Relaxed structures: amorphous SiO2/HfO2 with an oxide layer of 50% Ba and 50% Ge

Each slab has the added oxide between SiO2 below and HfO2 above. Learned potentials melted, quenched and relaxed it. DFT then relaxed only its middle, for up to 12 steps.

A slab (Ba4Ge4Hf24O108Si24), relaxed in r2SCAN:
164
Lattice="10.5 0 0 0 10.5 0 0 0 30" pbc="T T F"
O 5.676 0.878 5.414
O 5.989 3.707 5.546
O 4.788 8.552 5.63
O 7.83 5.786 5.822
O 5.156 6.067 6.176
Si 5.198 10.013 6.233
Si 5.959 2.256 6.296
Si 6.423 5.077 6.322
O -0.001 6.681 6.269
O 2.629 6.923 6.308
Si 4.192 7.309 6.536
O 2.158 2.069 6.69
O 1.403 4.589 6.685
Si 8.938 6.659 6.676
O 8.448 8.192 6.669
O 8.978 0.225 6.904
O 7.445 2.252 6.919
O 3.774 10.405 6.902
Si 1.363 6.176 7.009
O 10.113 2.678 7.212
O 6.44 9.789 7.254
O 4.737 2.256 7.396
Si 1.163 3.161 7.372
Si 3.377 1.341 7.486
Si 8.837 1.728 7.517
Si 8.029 9.513 7.462
O 6.666 4.734 7.916
O 4.245 7.67 8.133
O 8.926 6.031 8.187
O 1.363 6.406 8.636
O 6.693 7.176 8.757
O 1.645 3.34 8.928
Si 7.486 5.762 8.87
O 2.813 1.052 8.983
O 8.643 1.626 9.124
O 8.263 9.516 9.072
Si 5.213 7.354 9.374
Si 2.564 2.401 9.882
Si 8.727 0.255 9.989
O 4.799 5.984 10.185
Si 1.133 6.523 10.215
O 3.918 3.06 10.271
O 7.774 5.179 10.367
O 10.257 10.463 10.382
O 5.206 8.52 10.537
O 1.089 8.1 10.61
O 10.27 5.805 10.651
O 1.596 1.936 11.091
O 2.283 5.773 11.053
O 7.726 0.492 11.245
Ba 5.99 3.319 11.266
Si 0.241 9.247 11.355
Si 9.029 5.272 11.492
Si 3.831 5.785 11.534
O 9.362 8.647 11.904
O 9.316 3.723 11.982
Si 5.168 8.251 12.171
Si 1.624 1.111 12.438
O 3.981 7.181 12.396
O 1.212 10.03 12.408
O 4.234 4.643 12.539
O 6.611 7.709 12.634
O 8.629 6.18 12.729
Si 7.468 0.577 12.842
O 5.917 1.186 12.95
O 3.145 1.12 13.011
Ge 8.31 7.954 13.139
O 4.667 9.485 13.103
O 0.478 1.853 13.336
Si 9.63 2.798 13.301
O 8.352 1.795 13.443
Si 4.533 0.516 13.542
O 7.682 9.77 13.721
O 9.417 7.963 14.524
O 9.738 3.691 14.596
Ba 2.605 5.259 14.707
O 4.572 0.808 15.155
O 2.809 2.806 15.213
Si 4.107 2.277 15.934
O 7.628 5.254 16.032
O 5.396 3.208 16.095
O 4.433 6.017 16.14
Ge 9.595 7.429 16.167
Ba 1.314 0.771 16.347
Hf 9.237 4.169 16.442
O 10.341 5.878 16.365
Ba 7.04 0.412 16.476
O 0.487 8.379 16.849
Hf 5.885 5.097 16.873
O 8.174 8.008 16.995
O 0.423 3.033 17.112
O 8.125 2.616 17.266
O 3.648 1.749 17.422
O 6.342 6.485 18.457
Ge 0.644 8.35 18.621
O 8.201 10.139 18.644
O 2.866 9.261 18.659
O 6.012 1.594 18.815
O 5.792 4.047 18.809
O 2.563 4.269 18.841
O 9.301 4.547 18.757
O 0.512 10.137 18.767
Hf 7.601 8.123 18.922
O 5.712 9.131 18.871
Hf 0.653 3.292 18.991
Hf 4.112 2.694 19.158
Hf 7.725 2.783 19.209
O 9.621 7.576 19.334
O 1.592 7.092 19.449
Ge 4.194 8.402 19.383
O 1.974 1.857 19.552
O 9.716 2.014 19.629
O 4.231 6.774 20.025
Hf 5.964 5.514 20.248
Hf 2.317 0.064 20.287
Hf 9.321 0.123 20.251
Hf 2.514 5.563 20.33
Hf 6.039 0.26 20.352
Hf 9.275 5.729 20.385
O 4.183 1.264 20.514
O 7.571 6.775 20.578
O 7.629 1.422 20.735
O 0.635 4.622 20.744
O 4.191 4.287 20.837
O 7.67 4.266 20.765
O 4.101 9.35 20.887
O 7.634 9.362 20.873
O 0.631 9.64 20.998
O 2.396 0.178 22.498
O 5.896 0.182 22.499
O 9.389 0.183 22.499
O 2.397 5.428 22.497
O 5.895 5.431 22.497
O 9.388 5.432 22.498
O 2.401 2.902 22.689
O 5.901 2.905 22.695
O 9.4 2.907 22.695
O 2.402 8.153 22.69
O 5.902 8.156 22.695
O 9.399 8.157 22.695
Hf 0.651 4.019 22.981
Hf 4.151 4.02 22.982
Hf 7.649 4.022 22.984
Hf 0.651 9.269 22.982
Hf 4.152 9.27 22.983
Hf 7.649 9.273 22.986
Hf 2.401 1.433 24.081
Hf 5.901 1.434 24.084
Hf 9.4 1.436 24.084
Hf 2.401 6.682 24.08
Hf 5.901 6.683 24.083
Hf 9.4 6.686 24.083
O 0.647 5.39 24.449
O 0.647 0.14 24.451
O 4.151 0.14 24.454
O 7.646 0.143 24.459
O 0.653 2.581 24.508
O 4.149 2.582 24.509
O 7.652 2.585 24.51
O 4.15 5.389 24.453
O 7.646 5.392 24.456
O 0.653 7.831 24.507
O 4.15 7.831 24.509
O 7.652 7.834 24.511

A slab (Ba4Ge4Hf24O108Si24), relaxed in r2SCAN:
164
Lattice="10.5 0 0 0 10.5 0 0 0 29" pbc="T T F"
O 1.223 1.496 5.118
O 0.797 4.043 5.111
O 8.543 4.627 5.087
O 10.306 6.548 5.109
O 5.775 4.204 5.348
O 3.434 2.932 5.402
O 0.224 9.252 5.447
Si 10.056 5 5.591
Si 1.808 2.898 5.727
Si 1.114 0.074 5.899
Si 7.151 4.893 5.911
O 6.842 6.506 5.943
O 2.092 7.518 5.939
Si 0.482 7.724 5.991
O 2.669 10.062 5.952
O 4.549 8.046 6.249
Si 4.738 3.371 6.305
Si 3.081 8.616 6.587
Si 5.918 7.465 6.88
O 5.706 2.26 7.075
O 10.038 4.964 7.222
O 0.391 0.531 7.267
O 1.788 3.089 7.364
O 7.397 4.171 7.358
O 6.677 8.809 7.362
O 8.363 1.619 7.452
O 4.088 4.281 7.501
O 0.072 7.45 7.566
Si 7.131 2.637 7.842
Si 9.507 0.617 8.075
Si 2.647 4.184 8.237
O 1.87 5.605 8.226
Si 0.286 5.98 8.247
O 5.611 6.534 8.172
O 2.691 8.867 8.152
O 8.942 9.605 8.18
Si 7.537 9.067 8.707
O 6.825 2.725 9.406
O 5.109 8.805 9.469
O 9.532 1.159 9.645
Si 5.8 7.332 9.61
O 7.405 7.715 9.634
O 3.015 3.558 9.693
O 10.212 5.955 9.732
Si 2.352 8.77 9.727
O 7.253 10.31 9.738
O 0.809 9.157 10.14
O 2.676 7.24 10.203
O 5.007 0.933 10.273
Si 8.373 0.569 10.632
Si 6.048 2.082 10.653
O 3.178 9.751 10.713
Si 4.811 9.871 10.713
O 5.144 6.666 10.942
O 0.375 3.788 10.963
Si 3.54 3.584 11.228
Si 10.171 5.27 11.219
O 5.149 3.209 11.408
Si 3.558 6.618 11.399
O 7.404 1.574 11.523
Si 0.341 9.826 11.551
O 9.175 10.003 11.591
O 3.332 5.087 11.739
O 0.893 0.802 11.789
O 8.735 5.231 11.853
O 5.618 9.446 11.986
Ge 0.864 2.552 12.116
O 2.639 2.67 12.205
O 0.664 6.186 12.192
O 2.979 7.35 12.78
O 0.687 8.787 12.781
Si 1.332 7.308 13.109
O 10.435 2.743 13.537
Ba 7.637 4 13.573
Ba 7.447 9.181 13.566
O 4.944 4.653 14.471
O 6.775 1.438 14.68
O 1.252 6.949 14.702
O 5.124 9.66 14.746
O 4.153 1.711 15.051
Si 5.395 0.643 15.2
Ba 4.301 7.218 15.237
O 7.024 7.219 15.282
Ba 1.001 1.773 15.535
Ge 4.448 3.421 15.522
O 8.825 3.527 16.057
O 10.159 8.812 16.232
O 9.222 0.725 16.275
O 2.884 3.671 16.336
Ge 0.72 7.418 16.359
Hf 7.678 1.909 16.522
O 9.556 6.355 16.567
O 5.749 3.269 16.745
Ge 7.902 7.077 16.729
O 5.934 0.525 16.756
O 2.254 8.322 16.814
O 7.435 5.681 17.727
O 1.215 6.043 17.669
O 7.798 8.578 17.704
Hf 9.401 4.568 17.756
Hf 9.508 9.908 17.828
O 0.867 0.457 18.036
O 0.535 3.315 18.001
Hf 2.337 4.327 18.128
O 4.231 5.267 18.1
O 7.767 0.595 18.283
Hf 6.028 9.713 18.294
O 4.013 10.468 18.287
O 7.888 3.254 18.354
Hf 6.079 4.335 18.477
O 5.159 7.943 18.501
Hf 2.241 9.428 18.497
O 0.255 8.492 18.839
O 2.687 2.685 19.325
O 5.785 2.618 19.603
O 9.751 5.536 19.633
Hf 4.174 1.377 19.746
Hf 0.701 1.724 19.681
Hf 4.231 6.634 19.658
Hf 0.775 6.774 19.699
O 2.623 7.939 19.77
Hf 7.94 1.815 19.858
O 9.537 0.274 20.015
O 2.4 5.392 20.043
O 5.914 0.034 20.129
O 2.352 0.265 20.22
O 9.608 2.793 20.16
O 5.808 5.416 20.171
O 0.696 1.335 21.802
O 4.203 1.331 21.796
O 7.708 1.331 21.797
O 0.706 6.587 21.81
O 4.212 6.586 21.802
O 7.707 6.584 21.805
O 0.704 4.061 22
O 4.207 4.058 21.987
O 7.706 4.056 21.996
O 0.702 9.306 22.002
O 4.203 9.306 21.995
O 7.706 9.303 21.998
Hf 2.457 5.176 22.286
Hf 5.957 5.175 22.284
Hf 9.454 5.176 22.292
Hf 2.453 10.423 22.285
Hf 5.955 10.42 22.279
Hf 9.453 10.423 22.286
Hf 0.703 2.588 23.386
Hf 4.205 2.588 23.378
Hf 7.703 2.583 23.383
Hf 0.704 7.839 23.396
Hf 4.205 7.837 23.389
Hf 7.704 7.836 23.392
O 5.955 1.292 23.748
O 2.452 1.296 23.753
O 9.45 1.293 23.759
O 2.458 3.736 23.808
O 5.952 3.734 23.809
O 9.452 3.735 23.816
O 2.463 6.545 23.761
O 5.956 6.542 23.762
O 9.454 6.544 23.767
O 2.454 8.988 23.816
O 5.954 8.986 23.812
O 9.452 8.987 23.82

A slab (Ba4Ge4Hf24O108Si24), relaxed in r2SCAN:
164
Lattice="10.5 0 0 0 10.5 0 0 0 29" pbc="T T F"
O 4.267 8.167 5.023
O 5.078 5.465 5.077
O 4.216 2.88 5.152
O 3.462 0.288 5.266
O 1.594 2.156 5.545
O 9.48 2.924 5.463
O 6.843 3.628 5.516
Si 5.203 6.975 5.702
O 1.657 8.867 5.662
Si 3.172 1.799 5.822
Si 5.261 3.991 5.777
O 6.788 7.422 5.805
Si 3.259 9.254 5.774
O 10.28 0.239 5.899
O 8.656 5.58 5.986
O 9.494 8.159 6.035
Si 0.085 1.847 6.095
Si 8.335 3.964 6.09
Si 0.212 9.227 6.386
Si 8.275 7.118 6.466
O 4.516 6.729 7.142
O 3.715 9.208 7.344
O 3.427 1.845 7.434
O 4.916 3.97 7.389
O 1.033 4.577 7.548
O 0.013 2.103 7.696
O 8.313 3.641 7.671
O 0.502 9.185 8.004
O 8.092 7.309 8.087
Si 3.869 7.798 8.142
Si 4.4 2.756 8.362
O 7.137 9.914 8.431
Si 9.313 2.744 8.564
O 2.362 7.375 8.57
O 5.733 1.923 8.757
Si 0.656 4.856 9.002
Si 6.916 0.884 9.127
Si 0.91 7.879 9.065
O 8.425 1.562 9.195
Si 7.799 8.559 9.161
O 0.098 6.449 9.274
O 4.636 8.173 9.493
O 9.875 3.832 9.641
O 3.81 3.256 9.754
O 9.19 8.771 9.927
O 1.645 4.559 10.275
O 6.844 7.946 10.34
O 1.214 8.381 10.64
Ba 0.01 0.377 10.653
O 6.75 0.582 10.665
Si 2.552 3.311 10.784
Si 5.22 8.091 11.033
O 1.968 1.87 11.104
Ba 8.659 6.199 11.104
O 5.223 6.478 11.524
O 3.636 8.453 11.745
Si 2.141 7.995 11.957
Si 6.531 0.191 12.17
O 3.075 3.915 12.236
O 5.821 9.265 12.162
O 2.031 6.435 12.449
O 6.211 4.191 12.564
O 5.637 1.46 12.737
O 7.954 0.395 12.925
Si 5.601 5.71 12.874
O 9.832 2.706 13.193
Si 2.706 5.155 13.178
O 1.433 8.889 13.159
O 10.247 0.256 13.45
Si 6.109 2.839 13.502
O 9.383 5.497 13.623
O 6.741 6.565 13.601
Ba 3.211 0.782 13.69
Si 8.951 1.39 13.798
O 4.199 5.543 13.821
Ge 10.298 4.137 14.124
Si 0.135 9.291 14.092
O 9.499 8.18 14.19
O 7.545 2.486 14.26
O 1.587 4.629 14.329
O 4.939 3.08 14.543
O 4.452 9.429 14.857
Hf 8.247 6.742 14.994
O 1.428 2.092 15.197
O 9.185 1.3 15.471
O 7.1 4.828 15.64
O 0.69 9.758 15.6
O 7.058 8.182 15.821
Ge 5.324 8.349 15.776
O 10.001 3.951 15.873
Ge 0.392 0.939 15.98
Hf 5.13 4.536 15.974
O 4.758 6.651 16.134
Hf 7.922 2.999 16.459
O 3.441 3.312 16.616
Hf 1.501 3.621 16.681
O 9.138 6.713 16.834
O 6.047 2.693 16.927
O 3.332 0.876 17.534
O 0.57 1.698 17.558
O 2.427 5.429 17.589
O 5.127 8.774 17.596
O 8.387 1.523 17.935
O 2.742 8.422 17.938
O 5.024 4.791 18.02
O 7.955 4.356 18.061
Hf 4.124 6.782 18.122
Hf 4.377 2.505 18.271
Ge 3.946 9.971 18.338
Hf 9.548 5.607 18.363
O 0.426 4.05 18.47
Ba 7.596 8.523 18.554
O 5.43 0.579 18.891
Hf 9.97 1.245 19.299
O 5.767 6.784 19.28
O 0.372 9.948 19.268
O 0.53 6.653 19.369
Hf 7.058 1.528 19.548
Hf 1.926 4.973 19.512
Hf 6.621 5.008 19.503
Hf 1.563 8.448 19.558
O 5.855 3.108 19.745
O 3.069 3.286 19.674
O 8.355 6.258 19.818
O 3.115 6.588 19.945
O 3.24 9.782 19.958
O 8.45 10.487 19.956
O 8.74 2.784 20.067
O 1.938 1.331 21.601
O 7.187 1.328 21.601
O 1.938 4.829 21.602
O 7.185 4.83 21.602
O 1.937 8.33 21.6
O 7.188 8.326 21.6
O 4.465 1.33 21.802
O 9.717 1.327 21.8
O 4.465 4.833 21.801
O 9.715 4.825 21.802
O 4.466 8.331 21.799
O 9.716 8.328 21.798
Hf 3.355 3.081 22.085
Hf 8.604 3.076 22.086
Hf 3.354 6.582 22.086
Hf 8.605 6.577 22.085
Hf 3.355 10.079 22.085
Hf 8.606 10.078 22.085
Hf 0.694 1.326 23.188
Hf 5.94 1.329 23.188
Hf 0.691 4.825 23.188
Hf 5.94 4.83 23.189
Hf 0.69 8.326 23.187
Hf 5.943 8.329 23.187
O 1.989 3.077 23.558
O 4.795 3.082 23.613
O 7.235 3.078 23.557
O 10.047 3.075 23.613
O 1.989 6.58 23.559
O 4.798 6.582 23.612
O 7.239 6.581 23.56
O 10.048 6.576 23.61
O 1.989 10.078 23.558
O 4.797 10.079 23.612
O 7.238 10.081 23.557
O 10.047 10.076 23.612

A slab (Ba4Ge4Hf24O108Si24), relaxed in r2SCAN:
164
Lattice="10.5 0 0 0 10.5 0 0 0 30" pbc="T T F"
O 6.141 0.869 5.493
O 4.824 8.987 5.614
O 6.362 3.542 5.72
O 5.346 5.989 5.671
O 8.602 1.873 5.78
O 3.577 0.885 6.114
Si 7.016 2.098 6.12
Si 4.957 0.007 6.221
O 10.083 3.88 6.243
O 0.947 1.643 6.254
O 1.465 5.712 6.348
O 9.335 6.486 6.304
Si 5.143 7.518 6.281
Si 9.977 2.309 6.589
Si 5.979 4.816 6.65
Si 10.425 5.354 6.799
O 6.708 7.78 6.761
Si 2.174 0.802 6.934
O 1.809 9.721 6.906
O 3.753 7.246 7.144
Si 7.979 6.825 7.179
O 7.331 5.355 7.369
Si 2.366 6.455 7.498
O 6.782 2.084 7.733
O 5.356 10.391 7.819
O 5.014 4.557 7.93
O 1.222 7.476 8.043
O 9.706 1.882 8.135
Si 1.21 9.049 8.253
O 10.347 5.186 8.415
O 2.41 1.189 8.53
O 8.545 7.534 8.499
O 10.334 9.829 8.529
Si 6.513 0.741 8.59
O 2.702 5.34 8.625
O 7.905 10.429 8.608
Si 9.359 0.531 8.97
Si 4.13 4.897 9.246
O 2.141 9.314 9.556
Si 2.573 0.315 9.92
Si 9.779 4.96 9.973
O 6.256 1.164 10.116
O 4.251 3.504 10.054
Si 8.365 7.508 10.068
O 9.145 3.498 10.246
O 4.666 6.089 10.205
O 8.497 5.928 10.38
O 9.335 0.929 10.521
O 6.929 8.157 10.493
O 4.02 0.13 10.592
O 9.473 8.335 10.914
O 0.409 5.3 11.102
O 1.687 0.788 11.211
Si 5.323 0.72 11.327
Si 9.071 2.313 11.373
Si 4.043 3.365 11.644
O 2.454 3.213 11.739
Si 4.299 6.324 11.794
Si 6.526 8.413 12.034
O 2.944 6.992 12.126
Si 1.458 2.039 12.22
O 4.86 2.041 12.189
O 5.919 9.959 12.227
O 10.443 2.473 12.255
O 7.83 2.23 12.359
O 4.534 4.741 12.372
O 5.546 7.202 12.467
Si 9.505 8.397 12.559
Si 0.135 5.515 12.728
O 10.494 7.159 13.003
O 7.864 8.278 12.969
O 9.289 4.872 13.21
O 10.047 9.706 13.247
Ba 2.119 8.983 13.299
Ba 7.027 4.592 13.533
O 1.397 4.925 13.632
O 1.911 1.879 13.785
Ba 7.889 0.43 14.418
Ge 1.822 3.524 14.578
O 3.512 3.682 15.085
O 4.784 6.386 15.505
O 7.784 3.19 15.599
O 3.079 9.095 15.613
O 0.773 3.139 15.881
Ge 4.038 4.976 16.172
O 5.965 1.295 16.392
O 9.3 0.964 16.478
Hf 4.388 8.115 16.606
O 6.006 9.172 16.553
Ge 6.525 2.86 16.815
Hf 9.512 3.12 16.784
O 2.621 5.464 17.033
O 5.482 4.291 17.057
Ba 2.296 0.613 17.163
O 9.342 5.001 17.239
Hf 5.791 0 18.094
Ge 9.492 0.426 18.145
O 7.646 2.712 18.185
O 4.033 9.384 18.204
O 0.319 9.836 18.328
O 10.444 2.077 18.432
O 4.45 1.529 18.534
O 4.349 6.853 18.525
O 7.877 10.359 18.621
O 0.67 7.2 18.657
O 7.669 7.324 18.675
Hf 9.399 6.109 18.879
Hf 2.161 5.793 18.985
Hf 6.134 5.931 19.181
O 2.67 3.906 19.429
O 0.368 4.832 19.652
O 7.938 4.965 19.755
O 5.542 4.173 19.895
O 5.877 9.513 19.974
Hf 4.147 2.659 20.12
Hf 4.061 8.441 20.118
Hf 0.722 2.943 20.198
Hf 7.494 3.068 20.242
Hf 0.59 8.708 20.153
Hf 7.802 8.757 20.24
O 2.401 9.482 20.289
O 9.453 9.799 20.531
O 2.591 6.9 20.612
O 2.323 1.8 20.707
O 5.989 1.801 20.721
O 9.329 2.261 20.693
O 5.86 7.047 20.718
O 9.402 7.252 20.665
O 0.645 3.069 22.334
O 4.139 3.072 22.332
O 7.647 3.069 22.33
O 0.644 8.319 22.328
O 4.139 8.321 22.328
O 7.646 8.319 22.326
O 0.648 0.542 22.523
O 4.147 0.546 22.522
O 7.648 0.544 22.524
O 0.649 5.791 22.524
O 4.146 5.795 22.523
O 7.649 5.793 22.518
Hf 2.397 1.663 22.816
Hf 5.898 1.661 22.814
Hf 9.399 1.661 22.816
Hf 2.397 6.912 22.815
Hf 5.899 6.911 22.81
Hf 9.399 6.91 22.811
Hf 0.648 4.326 23.917
Hf 4.147 4.329 23.915
Hf 7.649 4.327 23.911
Hf 0.647 9.574 23.913
Hf 4.146 9.578 23.913
Hf 7.648 9.573 23.911
O 2.398 0.227 24.342
O 5.897 0.225 24.341
O 9.398 0.224 24.343
O 2.396 3.036 24.288
O 5.896 3.037 24.282
O 9.398 3.033 24.286
O 2.4 5.478 24.345
O 5.9 5.477 24.338
O 9.396 5.476 24.34
O 2.395 8.285 24.284
O 5.897 8.285 24.278
O 9.396 8.282 24.281

A slab (Ba4Ge4Hf24O108Si24), relaxed in r2SCAN:
164
Lattice="10.5 0 0 0 10.5 0 0 0 29" pbc="T T F"
O 1.266 4.502 5.019
O 0.423 7.21 5.127
O 9.204 5.132 5.196
O 2.024 1.841 5.344
O 6.231 4.824 5.384
O 1.295 9.807 5.412
O 7.524 7.031 5.452
O 6.347 9.361 5.534
Si 0.225 5.643 5.583
O 9.134 9.117 5.567
O 3.734 3.728 5.728
Si 2.143 3.384 5.848
Si 7.704 5.474 5.79
Si 0.193 8.676 5.852
O 3.873 10.435 5.936
Si 7.675 8.526 6.014
Si 2.305 0.413 6.078
Si 4.957 4.532 6.412
Si 5.14 9.681 6.609
O 4.251 5.845 7.051
O 0.579 5.734 7.177
O 7.866 5.01 7.339
O 4.654 8.32 7.348
O 1.551 3.405 7.39
O 0.396 8.59 7.444
O 5.615 3.677 7.629
O 7.579 8.41 7.639
O 2.048 0.667 7.661
O 5.914 10.472 7.811
O 7.849 2.363 8.078
Si 4.088 7.032 8.138
Si 7.139 3.821 8.158
Si 1.022 4.642 8.302
O 10.191 1.078 8.406
O 2.556 7.418 8.488
Si 7.001 9.549 8.634
Si 1.189 8.236 8.792
Si 1.139 0.634 8.974
Si 8.768 1.442 9.061
O 8.067 0.016 9.275
O 10.22 4.666 9.28
O 2.341 4.922 9.273
O 5.21 6.494 9.252
O 8.209 6.579 9.525
O 1.393 9.635 9.576
O 6.901 4.448 9.678
O 0.26 7.261 9.728
O 6.125 8.851 9.794
Si 6.696 6.06 9.922
O 1.518 1.703 10.137
Si 9.671 6.033 10.081
O 8.974 2.082 10.525
Ge 2.812 4.778 10.946
O 4.219 3.725 11.184
Si 6.012 8.361 11.317
O 6.509 6.799 11.4
O 9.827 10.195 11.474
O 5.57 1.391 11.658
Si 1.502 2.256 11.651
O 1.541 3.876 11.738
O 9.637 5.831 11.65
O 2.915 6.343 11.705
Si 9.362 1.135 11.819
O 4.52 8.393 11.949
O 6.93 9.45 12.095
Si 4.406 2.422 12.165
O 2.899 1.722 12.333
O 0.168 1.918 12.536
Si 6.604 0.481 12.597
Ba 10.237 8.103 12.629
O 8.037 1.25 12.789
Si 3.483 7.451 12.768
O 2.296 8.387 13.467
O 4.681 2.83 13.709
O 6.683 4.536 13.937
O 5.82 0.266 13.951
Ba 9.292 4.334 14.119
O 3.991 6.838 14.187
Si 5.775 3.541 14.75
O 9.167 7.06 14.835
O 1.329 6.382 15.248
Ge 2.546 7.655 15.18
Ba 2.637 1.85 15.253
Ba 6.528 6.814 15.358
O 6.582 2.325 15.548
Ge 6.222 0.585 15.654
O 4.722 4.191 15.839
O 7.504 9.906 15.926
O 0.898 3.426 16.001
O 0.931 8.714 16.001
O 4.518 0.263 16.075
Ge 10.359 7.164 16.066
O 7.924 4.841 16.316
O 3.546 8.204 16.499
O 10.261 5.96 17.443
O 9.437 8.261 17.509
O 2.392 0.113 17.734
O 6.054 8.459 17.75
Hf 4.359 9.612 17.703
O 9.561 0.39 17.826
O 6.231 0.507 17.791
Hf 0.885 4.129 17.753
Hf 4.303 4.481 17.761
O 2.549 5.59 17.767
O 5.955 5.789 17.843
Hf 0.613 9.595 17.895
Hf 7.818 9.561 17.946
O 2.972 2.921 17.997
O 9.471 3.329 17.998
Hf 7.59 4.195 18.048
O 5.726 3.182 18.355
O 0.962 8.017 19.08
Hf 9.605 6.858 19.219
O 4.076 8.046 19.223
Hf 2.445 1.447 19.299
Hf 9.577 1.791 19.346
Hf 5.952 7.101 19.312
O 0.885 2.707 19.361
Hf 2.537 6.712 19.407
O 7.839 7.938 19.386
Hf 6.185 1.562 19.453
O 4.304 0.497 19.641
O 7.812 2.647 19.639
O 8.035 5.457 19.594
O 7.784 0.147 19.747
O 0.795 0.212 19.732
O 4.278 5.477 19.743
O 0.765 5.529 19.763
O 2.565 3.691 21.337
O 6.068 3.683 21.34
O 9.565 3.687 21.337
O 2.56 8.938 21.337
O 6.066 8.934 21.342
O 9.556 8.937 21.34
O 2.565 0.962 21.538
O 6.065 0.958 21.545
O 9.563 0.962 21.541
O 2.563 6.214 21.523
O 6.062 6.208 21.53
O 9.56 6.211 21.527
Hf 0.811 5.097 21.815
Hf 4.311 5.095 21.82
Hf 7.812 5.092 21.82
Hf 0.812 10.348 21.826
Hf 4.313 10.348 21.832
Hf 7.814 10.345 21.834
Hf 2.565 2.433 22.923
Hf 6.067 2.43 22.927
Hf 9.567 2.433 22.925
Hf 2.561 7.678 22.916
Hf 6.063 7.675 22.92
Hf 9.561 7.676 22.919
O 0.814 3.722 23.288
O 4.312 3.721 23.292
O 7.817 3.72 23.295
O 0.813 6.526 23.342
O 4.309 6.526 23.346
O 7.812 6.524 23.347
O 0.808 8.967 23.291
O 4.308 8.966 23.295
O 7.811 8.964 23.3
O 0.816 1.281 23.354
O 4.314 1.281 23.359
O 7.816 1.279 23.361

A slab (Ba4Ge4Hf24O108Si24), relaxed in r2SCAN:
164
Lattice="10.5 0 0 0 10.5 0 0 0 29" pbc="T T F"
O 4.432 2.27 5.108
O 1.666 3.479 5.224
O 6.175 0.134 5.393
O 7.003 2.709 5.525
O 9.395 3.806 5.452
Si 5.783 1.675 5.835
Si 3.135 2.977 5.841
O 8.606 9.774 5.777
O 6.801 7.912 6.05
O 7.207 5.324 6.068
O 0.163 8.031 6.099
Si 0.353 3.848 6.176
Si 7.929 3.869 6.178
Si 7.053 9.508 6.219
O 0.58 0.2 6.333
O 3.737 4.37 6.406
Si 10.016 9.482 6.516
O 2.503 6.864 6.552
O 2.725 1.775 6.846
O 0.433 5.36 6.793
Si 6.63 6.561 6.955
Si 0.928 6.899 7.006
Si 3.577 5.791 7.152
O 5.041 6.431 7.243
Si 1.262 1.297 7.336
O 0.365 2.667 7.323
O 5.627 1.62 7.469
O 8.175 3.65 7.765
O 6.676 9.743 7.792
O 9.646 9.429 8.084
O 7.392 6.573 8.399
Si 6.426 0.661 8.527
O 2.892 5.455 8.583
O 0.65 7.372 8.561
O 1.536 0.612 8.764
O 7.923 1.244 8.79
Si 8.171 2.811 9.171
Si 10.13 8.442 9.26
Si 8.143 6.315 9.797
O 9.409 5.301 9.854
O 5.785 0.412 10.002
O 9.603 2.842 9.962
O 6.936 3.361 10.121
Si 2.938 4.995 10.097
O 8.937 7.723 10.092
Si 1.505 0.068 10.249
O 4.444 4.338 10.242
O 1.49 4.199 10.257
O 0.363 9.397 10.364
Si 10.37 4.157 10.555
O 2.875 9.822 10.66
O 6.886 5.837 10.756
Si 5.953 4.412 10.92
O 2.894 6.333 10.999
O 1.251 1.27 11.295
Si 6.256 10.419 11.521
O 7.512 9.489 11.671
O 10.237 4.264 12.162
O 4.987 9.532 12.153
Si 3.394 9.566 12.171
O 6.299 1.247 12.488
O 5.656 4.38 12.5
Si 2.467 6.633 12.532
O 0.849 6.625 12.649
Si 1.946 1.662 12.731
O 3.059 2.797 12.778
O 2.9 8.179 12.821
Ba 9.692 8.943 12.832
O 2.717 0.224 13.132
Si 10.269 5.505 13.233
O 8.914 6.306 13.284
Ba 6.524 6.951 13.287
O 3.155 5.581 13.479
O 0.708 2.007 13.711
Hf 4.239 3.936 14.033
Si 6.612 1.462 14.074
O 8.24 1.586 14.233
O 5.692 2.648 14.647
O 0.37 5.037 14.682
O 8.096 8.606 14.684
Ge 9.907 1.4 14.787
O 6.058 0.154 14.943
O 10.39 10.31 15.098
O 4.995 5.457 15.245
O 2.704 3.284 15.589
Ge 6.964 9.354 15.69
Ge 1.047 3.855 15.771
Ba 3.149 0.066 15.884
O 5.833 7.97 15.94
O 10.126 2.712 15.963
O 3.03 7.823 16.035
Ge 4.431 6.841 16.084
Ba 9.901 8.233 16.923
O 7.464 9.565 17.342
O 1.019 4.201 17.503
O 1.536 9.598 17.666
O 4.428 1.49 17.848
O 8.049 1.603 17.925
O 8.015 4.077 17.884
O 4.581 6.687 17.873
O 1.255 6.844 17.95
O 1.112 1.709 17.995
O 4.609 3.996 17.952
O 7.826 6.885 17.952
O 4.516 9.275 17.966
Hf 9.726 2.833 18.197
Hf 2.857 2.864 18.26
Hf 6.345 2.94 18.327
Hf 2.76 8.136 18.314
Hf 6.256 8.081 18.329
O 9.758 9.687 19.175
Hf 1.039 0.185 19.375
Hf 8.097 0.223 19.421
Hf 8.125 5.556 19.411
Hf 4.533 0.194 19.474
O 9.89 4.308 19.522
Hf 4.542 5.374 19.52
Hf 0.98 5.616 19.452
O 2.7 4.333 19.596
O 6.399 9.57 19.695
O 6.339 4.332 19.76
O 2.774 9.578 19.829
O 2.879 1.637 19.892
O 6.245 1.624 19.869
O 9.772 1.631 19.887
O 2.896 6.838 19.939
O 6.177 6.84 19.937
O 9.797 6.765 19.946
O 1.052 0.443 21.575
O 4.553 0.446 21.575
O 8.059 0.442 21.575
O 1.05 5.692 21.576
O 4.55 5.695 21.574
O 8.059 5.694 21.575
O 1.051 2.971 21.771
O 4.548 2.974 21.768
O 8.049 2.971 21.773
O 1.048 8.221 21.774
O 4.547 8.222 21.771
O 8.045 8.22 21.773
Hf 2.799 1.859 22.058
Hf 6.297 1.861 22.059
Hf 9.8 1.858 22.058
Hf 2.797 7.11 22.06
Hf 6.296 7.109 22.061
Hf 9.797 7.108 22.061
Hf 1.051 4.444 23.16
Hf 4.548 4.445 23.158
Hf 8.052 4.444 23.159
Hf 1.049 9.695 23.16
Hf 4.548 9.695 23.16
Hf 8.049 9.694 23.16
O 2.798 0.49 23.531
O 6.3 0.489 23.529
O 9.8 0.488 23.533
O 2.798 5.74 23.533
O 6.3 5.739 23.53
O 9.801 5.739 23.535
O 2.801 3.299 23.584
O 6.297 3.299 23.584
O 9.8 3.298 23.582
O 2.799 8.55 23.585
O 6.294 8.548 23.587
O 9.796 8.548 23.585
